Relaxed structures: SrMgAg5

In SrMgAg5, every Mg atom was replaced by Sc or Cd. Each began in the structure of SrMgAg5, and the atoms and the lattice relaxed within its symmetry.

SrMgAg5 (I-4m2), relaxed in r2SCAN+D3(BJ)-ATM (our DFT code):
{"group": "I-4m2", "cell": {"a": 7.225, "c": 5.457}, "sites": [["Ag", "2c", 0, 0.5, 0.25], ["Ag", "8g", 0.1941, 0.1941, 0.5], ["Mg", "2d", 0, 0.5, 0.75], ["Sr", "2a", 0, 0, 0]]}

SrMgAg5 (I-4m2), relaxed in TM (VASP):
{"group": "I-4m2", "cell": {"a": 7.202, "c": 5.436}, "sites": [["Ag", "2c", 0, 0.5, 0.25], ["Ag", "8g", 0.194, 0.194, 0.5], ["Mg", "2d", 0, 0.5, 0.75], ["Sr", "2a", 0, 0, 0]]}

SrMgAg5 (I-4m2), relaxed in HSE12s (our DFT code):
{"group": "I-4m2", "cell": {"a": 7.38, "c": 5.533}, "sites": [["Ag", "2c", 0, 0.5, 0.25], ["Ag", "8g", 0.1931, 0.1931, 0.5], ["Mg", "2d", 0, 0.5, 0.75], ["Sr", "2a", 0, 0, 0]]}

SrMgAg5 (I-4m2), relaxed in LDA (SIESTA):
{"group": "I-4m2", "cell": {"a": 7.114, "c": 5.358}, "sites": [["Ag", "2c", 0, 0.5, 0.25], ["Ag", "8g", 0.1938, 0.1938, 0.5], ["Mg", "2d", 0, 0.5, 0.75], ["Sr", "2a", 0, 0, 0]]}

SrScAg5 (I-4m2), relaxed in PBEsol (our DFT code):
{"group": "I-4m2", "cell": {"a": 7.241, "c": 5.457}, "sites": [["Ag", "2c", 0, 0.5, 0.25], ["Ag", "8g", 0.1931, 0.1931, 0.5], ["Sc", "2d", 0, 0.5, 0.75], ["Sr", "2a", 0, 0, 0]]}

SrScAg5 (I-4m2), relaxed in r2SCAN+D3(BJ)-ATM (our DFT code):
{"group": "I-4m2", "cell": {"a": 7.294, "c": 5.501}, "sites": [["Ag", "2c", 0, 0.5, 0.25], ["Ag", "8g", 0.1928, 0.1928, 0.5], ["Sc", "2d", 0, 0.5, 0.75], ["Sr", "2a", 0, 0, 0]]}

SrScAg5 (I-4m2), relaxed in HSE06 (our DFT code):
{"group": "I-4m2", "cell": {"a": 7.399, "c": 5.589}, "sites": [["Ag", "2c", 0, 0.5, 0.25], ["Ag", "8g", 0.1927, 0.1927, 0.5], ["Sc", "2d", 0, 0.5, 0.75], ["Sr", "2a", 0, 0, 0]]}

SrCdAg5 (I-4m2), relaxed in r2SCAN+D3(BJ)-ATM (our DFT code):
{"group": "I-4m2", "cell": {"a": 7.214, "c": 5.523}, "sites": [["Ag", "2c", 0, 0.5, 0.25], ["Ag", "8g", 0.1933, 0.1933, 0.5], ["Cd", "2d", 0, 0.5, 0.75], ["Sr", "2a", 0, 0, 0]]}

SrCdAg5 (I-4m2), relaxed in TM (VASP):
{"group": "I-4m2", "cell": {"a": 7.183, "c": 5.502}, "sites": [["Ag", "2c", 0, 0.5, 0.25], ["Ag", "8g", 0.1935, 0.1935, 0.5], ["Cd", "2d", 0, 0.5, 0.75], ["Sr", "2a", 0, 0, 0]]}

SrCdAg5 (I-4m2), relaxed in HSE12s (our DFT code):
{"group": "I-4m2", "cell": {"a": 7.354, "c": 5.617}, "sites": [["Ag", "2c", 0, 0.5, 0.25], ["Ag", "8g", 0.1924, 0.1924, 0.5], ["Cd", "2d", 0, 0.5, 0.75], ["Sr", "2a", 0, 0, 0]]}

SrCdAg5 (I-4m2), relaxed in HSE06 (our DFT code):
{"group": "I-4m2", "cell": {"a": 7.329, "c": 5.603}, "sites": [["Ag", "2c", 0, 0.5, 0.25], ["Ag", "8g", 0.1925, 0.1925, 0.5], ["Cd", "2d", 0, 0.5, 0.75], ["Sr", "2a", 0, 0, 0]]}

SrCdAg5 (I-4m2), relaxed in LDA (SIESTA):
{"group": "I-4m2", "cell": {"a": 7.093, "c": 5.429}, "sites": [["Ag", "2c", 0, 0.5, 0.25], ["Ag", "8g", 0.1932, 0.1932, 0.5], ["Cd", "2d", 0, 0.5, 0.75], ["Sr", "2a", 0, 0, 0]]}
